Relaxed structures from a DFT study of interstitial H in a stack of amorphous SiO2 between Ru(0001) electrodes with 1.1 more O per nm²

They can include metastable forms and reference structures, such as a clean host or a free molecule. Learned potentials proposed many of the starting structures, and made any amorphous part.

A periodic cell (HO74Ru75Si36, net moment 1.5 μB), relaxed in HSE06:
186
Lattice="9.7515 0 0 0.3751 9.7442 0 0.5397 -0.2174 29.5115" pbc="T T T"
Ru 2.288 1.168 0.024
Ru 4.94 1.839 0.016
Ru 0.41 3.153 0.038
Ru 8.343 5.009 0.035
Ru 3.758 6.304 0.039
Ru 9.473 0.473 0.07
Ru 7.57 2.49 0.071
Ru 3.097 3.792 0.064
Ru 5.712 4.42 0.069
Ru 1.268 5.715 0.068
Ru 6.486 6.993 0.075
Ru 9.079 7.671 0.074
Ru 1.972 8.335 0.125
Ru 4.596 8.896 0.06
Ru 7.217 9.581 0.078
Ru 1.947 2.685 2.048
Ru 1.194 0.1 2.11
Ru 3.826 0.723 2.06
Ru 6.451 1.387 2.053
Ru 9.085 2.02 2.091
Ru 4.579 3.326 2.062
Ru 7.193 3.982 2.082
Ru 9.825 4.625 2.082
Ru 2.706 5.269 2.107
Ru 5.33 5.925 2.074
Ru 7.951 6.572 2.085
Ru 0.791 7.204 2.126
Ru 3.481 7.865 2.117
Ru 6.089 8.523 2.095
Ru 8.719 9.17 2.092
Ru 9.456 0.529 4.207
Ru 2.354 1.182 4.199
Ru 4.97 1.814 4.193
Ru 7.585 2.461 4.215
Ru 0.463 3.115 4.215
Ru 3.085 3.76 4.211
Ru 5.711 4.416 4.213
Ru 8.342 5.061 4.218
Ru 1.208 5.705 4.212
Ru 3.849 6.353 4.209
Ru 6.462 7.008 4.22
Ru 9.099 7.653 4.226
Ru 1.955 8.301 4.204
Ru 4.598 8.97 4.202
Ru 7.21 9.622 4.213
Ru 1.215 0.08 6.301
Ru 3.841 0.727 6.31
Ru 9.088 2.036 6.319
Ru 1.948 2.68 6.315
Ru 4.591 3.326 6.332
Ru 7.21 3.976 6.327
Ru 9.824 4.626 6.342
Ru 2.712 5.285 6.34
Ru 5.331 5.928 6.337
Ru 7.971 6.558 6.319
Ru 0.851 7.233 6.324
Ru 3.459 7.887 6.311
Ru 6.067 8.532 6.309
Ru 8.727 9.185 6.313
Ru 6.454 1.393 6.355
Ru 9.493 0.525 8.343
Ru 2.35 1.182 8.348
Ru 3.07 3.772 8.35
Ru 9.042 7.699 8.337
Ru 7.233 9.62 8.344
Ru 4.96 1.838 8.357
Ru 7.586 2.45 8.37
Ru 0.505 3.116 8.358
Ru 5.669 4.393 8.366
Ru 8.324 5.035 8.409
Ru 1.267 5.702 8.355
Ru 3.818 6.347 8.356
Ru 6.526 7.066 8.351
Ru 1.981 8.328 8.361
Ru 4.544 8.957 8.358
O 7.805 7.784 10.041
O 8.164 5.146 10.416
Si 8.08 6.576 11.098
O 9.474 6.874 11.944
O 6.832 6.659 12.172
O 5.541 8.949 12.689
O 2.704 0.58 12.868
O 4.289 6.589 13.06
Si 5.721 7.358 13.051
O 1.796 5.68 13.223
Si 0.664 6.87 13.215
O 1.49 8.244 13.427
Si 4.206 0.241 13.469
O 4.944 1.617 13.928
Si 3.284 5.632 13.887
O 4.03 4.187 14.019
Si 2.378 9.4 14.05
O 9.414 6.83 14.523
O 6.263 7.275 14.593
O 3.879 9.071 14.68
O 0.393 2.826 14.77
Si 4.361 2.837 14.842
O 7.929 4.515 14.831
O 1.169 0.434 15.204
O 2.969 2.329 15.449
O 2.981 6.156 15.408
Si 8.662 5.856 15.512
Si 9.009 3.572 15.619
Si 1.447 1.956 15.661
O 5.362 3.068 16.116
Si 6.237 7.321 16.167
O 9.693 4.908 16.345
O 7.671 6.603 16.599
O 6.295 8.82 16.742
O 8.487 2.544 16.785
O 5.076 6.466 16.901
Si 3.434 6.58 16.871
O 1.191 2.315 17.236
O 3.095 8.12 17.254
Si 5.594 2.773 17.689
O 6.306 1.34 17.977
Si 9.557 2.545 18.042
O 2.699 5.718 18.044
H 7.614 6.317 18.133
Si 6.227 9.563 18.168
O 6.566 3.881 18.377
O 4.183 2.85 18.461
Si 3.434 8.67 18.739
O 9.2 3.959 18.797
O 4.741 9.595 18.757
O 7.518 6.092 19.128
O 9.597 1.475 19.248
O 7.142 8.71 19.202
O 2.204 9.556 19.198
Si 7.742 4.382 19.322
Si 2.846 6.015 19.654
O 3.746 7.378 19.692
Si 1.208 1.024 20.045
Si 3.637 3.086 19.964
O 2.23 2.288 20.133
Si 7.601 7.519 20.148
O 3.46 4.667 20.253
O 9.159 7.594 20.384
O 1.583 6.372 20.58
O 7.652 4.047 20.863
O 4.783 2.655 21.02
O 0.809 0.403 21.452
Si 10.099 6.847 21.486
O 6.778 7.244 21.484
O 9.405 5.526 22.094
Si 8.489 4.205 22.261
O 3.556 1.045 22.504
Si 4.632 2.251 22.581
O 9.363 2.909 22.666
O 10.245 7.935 22.656
Si 1.272 9.354 22.856
Si 6.645 7.88 23.016
O 5.171 8.494 23.141
O 7.7 9.129 23.054
O 5.957 1.6 23.209
O 2.678 8.741 23.314
O 7.352 4.371 23.358
O 4.141 3.512 23.456
Si 4.028 9.547 23.545
O 0.542 0.759 23.937
Si 6.91 0.609 24.07
Si 9.473 2.15 24.131
O 6.873 6.75 24.13
O 8.039 1.601 24.608
Si 7.027 5.227 24.692
O 3.805 0.513 24.968
Si 4.171 4.12 24.973
O 3.232 5.402 25.117
O 10.025 3.207 25.205
O 5.68 4.602 25.307
O 6.651 9.516 25.272
O 8.212 5.075 25.745
O 3.625 2.951 25.97
O 0.922 5.63 26.179
Si 3.828 1.401 26.326
Si 9.61 4.412 26.279
O 2.739 7.684 26.32
Si 2.468 6.071 26.408
Si 6.351 9.524 26.879
O 5.296 1.291 27.058
O 2.737 0.589 27.224
O 5.058 8.555 27.265
Si 3.339 8.64 27.537
O 7.714 9.205 27.584
O 9.475 3.788 27.748
O 3.025 5.463 27.801

A periodic cell (HO74Ru75Si36, net moment 0.4 μB), relaxed in HSE06:
186
Lattice="9.7515 0 0 0.3751 9.7442 0 0.5397 -0.2174 29.5115" pbc="T T T"
Ru 2.27 1.187 0.025
Ru 4.914 1.86 0.002
Ru 0.382 3.186 0.03
Ru 8.328 5.036 0.032
Ru 3.738 6.338 0.045
Ru 9.453 0.496 0.068
Ru 7.562 2.527 0.061
Ru 3.074 3.836 0.053
Ru 5.695 4.449 0.062
Ru 1.252 5.744 0.071
Ru 6.47 7.027 0.073
Ru 9.061 7.701 0.074
Ru 1.955 8.365 0.133
Ru 4.573 8.922 0.068
Ru 7.197 9.607 0.092
Ru 6.433 1.421 2.048
Ru 1.932 2.716 2.041
Ru 1.178 0.129 2.11
Ru 3.811 0.755 2.057
Ru 9.071 2.049 2.085
Ru 4.563 3.355 2.053
Ru 7.176 4.013 2.078
Ru 9.808 4.653 2.08
Ru 2.69 5.299 2.106
Ru 5.318 5.953 2.069
Ru 7.935 6.602 2.085
Ru 0.773 7.232 2.127
Ru 3.462 7.894 2.12
Ru 6.075 8.551 2.099
Ru 8.703 9.201 2.093
Ru 9.441 0.561 4.204
Ru 2.339 1.212 4.194
Ru 4.953 1.846 4.187
Ru 7.571 2.489 4.21
Ru 0.449 3.142 4.21
Ru 3.072 3.788 4.202
Ru 5.693 4.445 4.207
Ru 8.326 5.091 4.212
Ru 1.193 5.736 4.21
Ru 3.837 6.382 4.206
Ru 6.445 7.036 4.216
Ru 9.084 7.683 4.223
Ru 1.94 8.331 4.204
Ru 4.583 9.002 4.199
Ru 7.193 9.652 4.211
Ru 1.198 0.109 6.305
Ru 3.828 0.755 6.311
Ru 9.075 2.065 6.316
Ru 1.935 2.713 6.312
Ru 4.574 3.356 6.332
Ru 7.194 4.004 6.322
Ru 9.811 4.653 6.337
Ru 2.698 5.31 6.34
Ru 5.315 5.956 6.333
Ru 7.956 6.586 6.312
Ru 0.838 7.262 6.319
Ru 3.446 7.916 6.315
Ru 6.052 8.562 6.309
Ru 8.713 9.215 6.311
Ru 6.438 1.421 6.354
Ru 9.477 0.554 8.341
Ru 2.329 1.205 8.343
Ru 3.053 3.806 8.346
Ru 6.517 7.097 8.344
Ru 9.026 7.729 8.326
Ru 7.222 9.642 8.347
Ru 4.947 1.867 8.353
Ru 7.568 2.477 8.364
Ru 0.494 3.149 8.356
Ru 5.656 4.418 8.365
Ru 8.304 5.065 8.396
Ru 1.251 5.725 8.354
Ru 3.796 6.375 8.35
Ru 1.971 8.361 8.356
Ru 4.53 8.99 8.358
O 7.793 7.808 10.005
O 8.1 5.191 10.357
Si 8.078 6.611 11.104
O 9.527 6.857 11.831
O 6.85 6.703 12.162
O 5.489 8.94 12.604
O 2.674 0.566 12.842
O 4.312 6.527 12.992
O 1.834 5.65 13.121
Si 0.695 6.829 13.149
Si 5.7 7.369 13.053
Si 4.182 0.225 13.438
O 1.489 8.221 13.356
O 4.929 1.592 13.892
Si 3.299 5.594 13.853
O 4.026 4.144 14.007
Si 2.363 9.367 14.03
O 9.413 6.745 14.393
O 6.201 7.345 14.577
O 3.87 9.029 14.626
O 0.382 2.721 14.72
O 7.95 4.438 14.74
Si 4.354 2.795 14.849
O 1.172 0.366 15.208
O 2.961 6.152 15.343
O 2.955 2.271 15.423
Si 8.678 5.789 15.431
Si 9.014 3.51 15.561
Si 1.432 1.901 15.662
O 5.356 3.007 16.109
O 9.744 4.846 16.223
Si 6.279 7.258 16.169
O 7.706 6.552 16.447
O 8.479 2.524 16.752
O 5.073 6.395 16.825
Si 3.446 6.547 16.817
O 6.305 8.738 16.788
O 1.168 2.301 17.219
O 3.092 8.084 17.198
H 9.583 8.755 17.243
Si 5.616 2.724 17.693
O 6.297 1.278 17.97
Si 9.529 2.585 18.031
O 2.701 5.678 17.98
Si 6.206 9.504 18.199
O 4.189 2.812 18.448
O 6.572 3.819 18.375
O 9.178 4.011 18.735
Si 3.395 8.654 18.684
O 4.685 9.594 18.71
O 2.15 9.539 19.126
O 9.59 1.52 19.25
Si 7.713 4.439 19.316
O 7.382 6.016 19.349
O 7.031 8.686 19.309
Si 2.81 5.989 19.589
O 3.688 7.366 19.65
Si 3.634 3.073 19.935
Si 1.199 1.013 19.999
O 2.249 2.249 20.126
Si 7.529 7.411 20.144
O 3.427 4.652 20.218
O 9.095 7.627 20.393
O 1.524 6.336 20.487
O 7.722 3.848 20.827
O 4.77 2.671 21.027
O 0.855 0.388 21.43
Si 10.059 6.834 21.408
O 6.77 7.266 21.574
O 9.386 5.511 22.053
Si 8.495 4.17 22.202
O 3.574 1.059 22.561
Si 4.646 2.267 22.575
O 10.296 7.889 22.613
O 9.406 2.929 22.725
Si 1.284 9.321 22.816
Si 6.68 7.889 23.06
O 7.737 9.142 23.142
O 5.97 1.632 23.235
O 7.356 4.384 23.316
O 5.211 8.517 23.271
O 2.691 8.747 23.351
O 4.149 3.517 23.481
Si 4.037 9.554 23.581
O 0.515 0.709 23.922
Si 6.928 0.648 24.087
Si 9.5 2.122 24.138
O 6.922 6.771 24.208
O 8.052 1.634 24.655
Si 7.07 5.218 24.659
O 3.781 0.512 25.034
Si 4.218 4.13 24.976
O 3.278 5.413 25.162
O 6.271 -0.138 25.326
O 10.091 3.122 25.274
O 5.725 4.601 25.316
O 8.251 5.006 25.731
O 3.664 2.984 26.017
Si 9.631 4.347 26.277
O 0.952 5.569 26.25
Si 3.824 1.43 26.35
Si 2.485 6.054 26.426
O 2.718 7.677 26.367
Si 5.964 -0.194 26.899
O 5.27 1.304 27.16
O 2.73 0.622 27.278
O 5.045 8.575 27.309
Si 3.327 8.664 27.536
O 7.685 9.184 27.629
O 9.457 3.763 27.786
O 3.048 5.473 27.848
